Relaxed point defects in YLaAl2O6 (Pmn21)

Each is one defect in a periodic cell, named by the atoms that it adds and removes. Nearby atoms may have rearranged, and its site needn't be the most stable one. Unless it was free, the lattice is the bulk crystal's, which may come from another functional.

One interstitial Cu atom (Al16CuLa8O48Y8, charge +1), loosely relaxed in r2SCAN:
81
Lattice="0 0 -10.5999 -7.4935 5.3333 -5.2999 7.4935 5.3333 -5.2999" pbc="T T T"
O -0.017 9.318 -18.936
Al 1.88 9.306 -18.552
Al -1.925 9.289 -18.524
O 1.572 8.163 -17.052
O -1.586 8.158 -17.048
O -3.717 6.677 -16.361
O 3.716 6.693 -16.273
Al -5.488 6.534 -15.945
Al -1.888 6.677 -15.917
Al 1.855 6.684 -15.895
Al 5.586 6.659 -15.86
Y -0.007 9.467 -15.914
O -0.02 6.612 -15.622
O -5.332 5.215 -14.668
O -2.095 5.21 -14.695
O 2.044 5.238 -14.639
O 5.313 5.228 -14.606
O -2.179 7.827 -14.387
O 2.135 7.834 -14.397
O -0.019 9.321 -13.63
O -0.035 4.004 -13.542
Al -1.919 3.962 -13.277
Y -3.724 6.424 -13.255
Y 3.705 6.451 -13.293
La -0.011 6.856 -13.296
Al 1.846 3.98 -13.215
O -3.749 4.056 -12.961
O 3.692 4.071 -12.932
O -1.757 5.554 -12.088
O -5.823 5.405 -11.995
O 1.632 5.488 -12.018
O 5.782 5.37 -11.949
O 1.608 8.197 -11.76
O -1.617 2.877 -11.712
O -1.638 8.227 -11.735
O 1.533 2.831 -11.65
Y -0.168 4.571 -10.955
O -3.791 6.747 -10.957
O 3.743 6.711 -11.001
La -3.763 3.883 -10.571
La 3.722 3.914 -10.555
Al 1.897 6.72 -10.587
Al 5.591 6.658 -10.551
Al -1.954 6.781 -10.592
Y -0.014 9.456 -10.638
O -0.032 6.729 -10.361
O -0.034 1.035 -10.304
Cu 0.52 2.743 -9.715
O -5.395 5.231 -9.361
O -2.066 5.246 -9.43
O 5.35 5.244 -9.326
O 2.094 5.283 -9.334
O -2.183 2.454 -9.059
O -2.201 7.835 -9.076
O 2.155 7.843 -9.101
O 2.334 2.463 -9.012
O 0.014 4 -8.369
Al -5.609 3.997 -7.951
Al -1.851 3.962 -7.972
Y -3.754 6.443 -8.044
Y 3.732 6.482 -7.972
Al 1.886 4.011 -7.887
Al 5.574 4.015 -7.921
La -0.002 6.752 -7.944
La -0.08 1.253 -7.745
O -3.722 4.103 -7.706
O 3.723 4.149 -7.62
O -5.816 5.423 -6.744
O -1.611 5.405 -6.733
O 1.606 5.426 -6.674
O 5.807 5.459 -6.701
O -1.569 2.82 -6.425
O 1.526 2.845 -6.409
Al 1.851 1.347 -5.267
La -3.717 3.881 -5.322
La 3.692 3.943 -5.26
Y -0.021 4.219 -5.319
O -0.023 1.172 -5.016
O -2.158 2.479 -3.783
O 2.096 2.483 -3.743
La -0.027 1.411 -2.601

One interstitial Cu atom (Al16CuLa8O48Y8, charge +3), loosely relaxed in r2SCAN:
81
Lattice="0 0 -10.5999 -7.4935 5.3333 -5.2999 7.4935 5.3333 -5.2999" pbc="T T T"
Cu 0.003 10.585 -19.915
O 0.004 9.21 -18.807
O -1.659 8.189 -17.061
O 1.668 8.189 -17.06
O -3.781 6.639 -16.254
O 3.789 6.638 -16.253
Y 0.005 9.547 -15.965
Al -1.898 6.712 -15.923
Al 1.905 6.712 -15.923
O 0.004 6.662 -15.702
O -5.666 5.209 -14.664
O 5.673 5.21 -14.663
O -2.004 5.262 -14.672
O 2.011 5.26 -14.674
O -2.187 7.863 -14.468
O 2.194 7.86 -14.466
O 0.004 3.939 -13.638
O 0.004 9.196 -13.549
La 0.002 6.617 -13.359
Al -1.867 3.987 -13.25
Al -5.559 3.974 -13.182
Al 1.875 3.987 -13.25
Al 5.566 3.974 -13.182
Y -3.657 6.603 -13.22
Y 3.667 6.604 -13.22
O -3.746 4.239 -13.038
O 3.754 4.24 -13.038
O -1.609 5.399 -11.99
O 1.616 5.402 -11.994
O -5.879 5.455 -11.99
O 5.887 5.454 -11.989
O -1.794 8.042 -11.905
O 1.801 8.045 -11.902
O -1.601 2.839 -11.732
O 1.607 2.841 -11.73
Y 0.003 9.033 -11.217
O -3.76 6.657 -10.948
O 3.768 6.659 -10.949
Y 0.005 4.227 -10.662
Al -1.889 1.389 -10.613
Al 1.897 1.389 -10.614
La -3.724 3.951 -10.598
La 3.73 3.953 -10.599
Al -1.907 6.666 -10.595
Al 1.915 6.666 -10.596
Al -5.59 6.684 -10.535
O 0.004 6.796 -10.412
O 0.004 1.413 -10.285
O -5.439 5.239 -9.357
O 5.446 5.241 -9.355
O -2.02 5.253 -9.379
O 2.028 5.252 -9.381
O -2.184 7.86 -9.113
O 2.193 7.86 -9.112
O -2.174 2.486 -9.046
O 2.183 2.485 -9.044
O 0.004 4.023 -8.289
Al -5.557 3.989 -8.019
Al 5.565 3.989 -8.019
Y -3.725 6.477 -7.987
Y 3.731 6.477 -7.987
La 0.005 6.72 -7.965
Al -1.893 4.043 -7.948
Al 1.901 4.044 -7.949
O -3.729 4.144 -7.699
O 3.738 4.144 -7.699
La 0.005 1.731 -7.582
O -5.887 5.377 -6.684
O 5.894 5.375 -6.683
O -1.673 5.485 -6.736
O 1.681 5.485 -6.738
O -1.639 2.931 -6.361
O 1.648 2.932 -6.36
La -3.729 3.943 -5.26
La 3.739 3.941 -5.259
Y 0.004 4.318 -5.304
Al -1.895 1.351 -5.236
O 0.004 1.314 -5.022
O -2.202 2.491 -3.748
O 2.21 2.49 -3.747
La 0.005 1.409 -2.641

One interstitial Cu atom (Al16CuLa8O48Y8, charge -1), loosely relaxed in r2SCAN:
81
Lattice="0 0 -10.5999 -7.4935 5.3333 -5.2999 7.4935 5.3333 -5.2999" pbc="T T T"
O -0.027 9.267 -18.937
Al -1.874 9.285 -18.557
O -1.571 8.139 -17.108
O 1.621 8.121 -17.055
O -3.77 6.726 -16.341
O 3.766 6.699 -16.28
Al -1.857 6.706 -15.941
Al 1.912 6.679 -15.893
Al 5.613 6.67 -15.911
Y -0.032 9.454 -15.948
O 0.047 6.585 -15.636
O -5.622 5.032 -14.89
O -2.015 5.284 -14.64
O 2.131 5.273 -14.612
O 5.376 5.252 -14.634
O -1.997 7.986 -14.566
O 2.189 7.833 -14.384
O 0.008 3.97 -13.708
Cu -5.145 6.559 -13.743
O 0.021 9.328 -13.648
Al 1.87 3.948 -13.295
Y 3.764 6.457 -13.301
Al -1.84 3.941 -13.234
Al -5.614 4 -13.234
La 0.137 6.714 -13.224
Y -2.907 6.656 -13.064
O 3.742 4.045 -12.986
O -3.718 4.09 -12.965
O 1.532 2.744 -11.963
O 5.781 5.4 -11.983
O -6.022 5.277 -11.891
O -1.532 5.308 -11.882
O 1.667 5.349 -11.934
O -1.573 2.78 -11.781
O -1.575 8.102 -11.784
O 1.576 8.161 -11.743
O 3.738 6.727 -11.022
O -3.699 6.646 -10.894
Al 1.815 1.375 -10.765
Al -5.617 6.651 -10.666
La -3.74 3.944 -10.612
La 3.727 3.949 -10.601
Y 0.077 4.061 -10.597
Al 1.896 6.7 -10.551
Y 0.001 9.533 -10.63
Al -1.797 6.636 -10.472
O -0.043 1.241 -10.341
O 0.038 6.571 -10.258
O 1.816 2.891 -9.53
O -5.373 5.246 -9.355
O -2.117 5.259 -9.28
O 5.349 5.312 -9.319
O 2.185 5.36 -9.255
O -2.163 2.518 -9.095
O -2.144 7.844 -9.117
O 2.198 7.847 -9.073
O -0.03 4.04 -8.266
Y -3.79 6.499 -8.057
Al 1.878 3.968 -7.954
Al 5.666 4.046 -7.979
Y 3.732 6.508 -7.981
La -0.154 1.424 -7.878
Al -5.609 3.999 -7.945
Al -1.894 4.021 -7.914
La 0.054 6.733 -7.9
O 3.773 3.977 -7.707
O -3.753 4.111 -7.632
O -5.872 5.441 -6.786
O -1.642 5.421 -6.659
O 1.718 5.396 -6.667
O 5.832 5.378 -6.693
O -1.609 2.837 -6.443
O 1.526 2.865 -6.422
Y -0.007 4.208 -5.378
Al -1.91 1.365 -5.281
La 3.741 3.888 -5.313
La -3.747 3.977 -5.245
O -0.04 1.237 -5.038
O 2.168 2.507 -3.886
O -2.18 2.527 -3.816
La -0.022 1.388 -2.709

One interstitial Cu atom (Al16CuLa8O48Y8, atomic moments summing to 0.9 μB), loosely relaxed in r2SCAN:
81
Lattice="0 0 -10.5999 -7.4935 5.3333 -5.2999 7.4935 5.3333 -5.2999" pbc="T T T"
O -0.023 9.275 -18.96
Al -1.88 9.284 -18.567
Al 1.875 9.3 -18.552
O -1.567 8.142 -17.122
O 1.611 8.175 -17.044
O -3.748 6.714 -16.289
O 3.758 6.708 -16.314
Al -1.833 6.703 -15.956
Al 1.915 6.688 -15.914
Al 5.596 6.674 -15.924
Y -0.029 9.488 -15.947
O 0.059 6.579 -15.665
O -5.559 5.1 -14.835
O 2.121 5.244 -14.656
O -1.974 5.264 -14.663
O 5.363 5.269 -14.626
O -1.97 7.986 -14.581
O 2.189 7.822 -14.382
O 0.019 3.944 -13.691
O 0.029 9.342 -13.64
Cu -5.25 6.533 -13.424
Al 1.872 3.948 -13.284
Y 3.717 6.437 -13.29
Al -1.835 3.935 -13.237
La 0.129 6.736 -13.248
Y -2.915 6.631 -13.123
O 3.738 4.036 -12.991
O -3.723 4.158 -12.992
O -5.991 5.368 -11.986
O 1.683 5.401 -11.993
O 5.771 5.39 -11.972
O 1.565 2.803 -11.851
O -1.528 5.324 -11.903
O -1.57 2.8 -11.764
O -1.581 8.092 -11.811
O 1.588 8.189 -11.733
O 3.737 6.724 -11.005
O -3.712 6.659 -10.928
Al 1.841 1.354 -10.686
La -3.73 3.949 -10.622
La 3.744 3.921 -10.608
Y 0.086 4.112 -10.609
Al 1.894 6.7 -10.572
Y 0.021 9.543 -10.64
Al -1.807 6.647 -10.497
O -0.046 1.235 -10.343
O 0.036 6.576 -10.278
O -5.39 5.225 -9.392
O 1.926 2.686 -9.334
O -2.115 5.267 -9.299
O 2.138 5.273 -9.334
O 5.354 5.298 -9.321
O -2.199 2.52 -9.093
O 2.195 7.817 -9.063
O -2.149 7.851 -9.135
O -0.036 4.015 -8.303
Al 1.857 3.978 -7.957
Al 5.675 4.039 -7.979
Y 3.729 6.448 -8.004
Y -3.779 6.493 -8.032
La -0.28 1.433 -7.924
Al -5.603 4.008 -7.95
Al -1.904 4.033 -7.926
La 0.035 6.744 -7.919
O 3.767 3.963 -7.726
O -3.755 4.134 -7.642
O -5.847 5.468 -6.778
O -1.638 5.426 -6.682
O 1.721 5.416 -6.717
O 5.821 5.375 -6.69
O 1.544 2.845 -6.452
O -1.618 2.85 -6.432
Y 0.001 4.216 -5.367
Al 1.862 1.331 -5.329
Al -1.911 1.364 -5.266
La 3.752 3.88 -5.319
La -3.734 3.964 -5.249
O -0.038 1.232 -5.027
O -2.187 2.513 -3.794
O 2.16 2.486 -3.849
La -0.012 1.402 -2.674

One interstitial Cu atom (Al16CuLa8O48Y8, charge +2, atomic moments summing to 0.9 μB), loosely relaxed in r2SCAN:
81
Lattice="0 0 -10.5999 -7.4935 5.3333 -5.2999 7.4935 5.3333 -5.2999" pbc="T T T"
O 0.001 9.314 -18.953
Al -1.841 9.332 -18.605
Al 1.815 9.24 -18.54
O -1.609 8.213 -17.062
O 1.517 8.164 -17.03
O 3.746 6.728 -16.235
O -3.748 6.911 -16.06
Al -1.866 6.702 -15.897
Al 1.838 6.677 -15.915
Y -0.036 9.512 -15.911
O -0.035 6.517 -15.666
O 2.042 5.236 -14.712
O 5.45 5.236 -14.712
O -5.348 5.235 -14.604
O -2.145 5.233 -14.604
O 2.077 7.819 -14.398
O -1.927 7.9 -14.401
Cu -3.749 7.985 -14.396
O -0.002 3.979 -13.654
O 0.034 9.408 -13.585
Y 3.747 6.569 -13.415
Al 1.839 3.998 -13.305
Al -1.816 3.906 -13.24
O 3.746 4.156 -13.163
La -0.004 6.739 -13.212
Al 1.876 9.324 -13.224
Y -3.746 5.998 -12.979
O -3.747 3.845 -12.915
O -5.763 5.401 -11.995
O -1.731 5.4 -11.994
O 1.689 5.453 -12.037
O 5.801 5.454 -12.037
O 1.606 2.879 -11.763
O -1.518 2.83 -11.731
O -1.567 8.198 -11.727
O 1.537 8.205 -11.726
O 3.746 6.781 -11.048
La 3.746 4.326 -10.942
O -3.747 6.715 -10.904
Al -1.839 1.343 -10.616
Al 1.863 1.368 -10.598
Y 0.036 4.178 -10.611
Al -1.869 6.685 -10.568
Al 1.834 6.728 -10.593
Y -0.009 9.533 -10.631
La -3.747 3.844 -10.485
O 0.033 1.182 -10.367
O -0.017 6.521 -10.336
O 2.121 5.254 -9.383
O 5.372 5.253 -9.384
O -5.358 5.24 -9.332
O -2.138 5.242 -9.331
O -2.078 2.488 -9.099
O 1.921 2.569 -9.103
O -2.142 7.825 -9.089
O 2.122 7.814 -9.1
O -0.036 4.077 -8.284
Y -3.748 6.446 -8.03
Y 3.746 6.524 -7.988
La 0.003 1.406 -7.913
Al -1.878 3.991 -7.923
Al 1.793 4.057 -7.921
Al 5.698 4.056 -7.921
La -0.052 6.746 -7.929
O -3.748 3.943 -7.708
O 3.746 3.985 -7.733
O -5.664 5.477 -6.701
O -1.832 5.478 -6.7
O 1.712 5.47 -6.747
O 5.78 5.469 -6.747
O -1.538 2.872 -6.426
O 1.566 2.864 -6.428
Al -1.836 1.395 -5.293
Al 1.868 1.352 -5.268
La -3.748 3.924 -5.304
La 3.746 3.906 -5.281
Y 0.007 4.201 -5.331
O 0.016 1.188 -5.037
O -2.124 2.48 -3.8
O 2.141 2.491 -3.789
La 0.052 1.412 -2.629
